Relaxed structures: P4/mmm FePt(101) on P63/mmc Ti(10-11)

4 cells of FePt(101) on 3 of Ti(10-11), with [12-1] along [1-10-1]; the film is strained by −3.1% and −4.5% in the plane and +4.2% along its normal. The learned potential PET-MAD placed the film on the substrate, for up to three pairs of terminations. DFT then relaxed up to 6 Å on each side of the interface, with the rest of the substrate held and the rest of the film rigid, and the same atoms of each slab alone.

The slab of P63/mmc Ti(10-11) alone (Ti36), relaxed in r2SCAN+rVV10:
36
Lattice="-4.395 -5.2863 0 4.395 -5.2863 0 0 0 25.6" pbc="T T F"
Ti -2.938 -5.401 7.213
Ti -0.009 -5.401 7.213
Ti 2.921 -5.401 7.213
Ti -1.476 -7.837 7.599
Ti 1.454 -7.837 7.599
Ti -0.011 -2.551 7.599
Ti 0.001 -9.565 9.24
Ti -1.464 -4.278 9.24
Ti 1.466 -4.278 9.24
Ti -2.934 -6.689 9.672
Ti -0.004 -6.689 9.672
Ti 2.926 -6.689 9.672
Ti -1.466 -8.329 11.506
Ti 1.464 -8.329 11.506
Ti -0.001 -3.043 11.506
Ti -1.465 -5.483 11.875
Ti 1.465 -5.483 11.875
Ti 0 -0.197 11.875
Ti 0 -7.111 13.73
Ti -1.465 -1.825 13.73
Ti 1.465 -1.825 13.73
Ti -2.929 -4.264 14.098
Ti 0.001 -4.264 14.098
Ti 2.931 -4.264 14.098
Ti -1.465 -5.873 15.951
Ti 1.465 -5.873 15.951
Ti 0 -0.587 15.951
Ti 0.005 -8.287 16.344
Ti -1.46 -3.001 16.344
Ti 1.47 -3.001 16.343
Ti -2.928 -4.744 18.066
Ti 0.002 -4.744 18.066
Ti 2.932 -4.744 18.066
Ti -1.459 -7.11 18.46
Ti 1.471 -7.11 18.46
Ti 0.006 -1.824 18.46
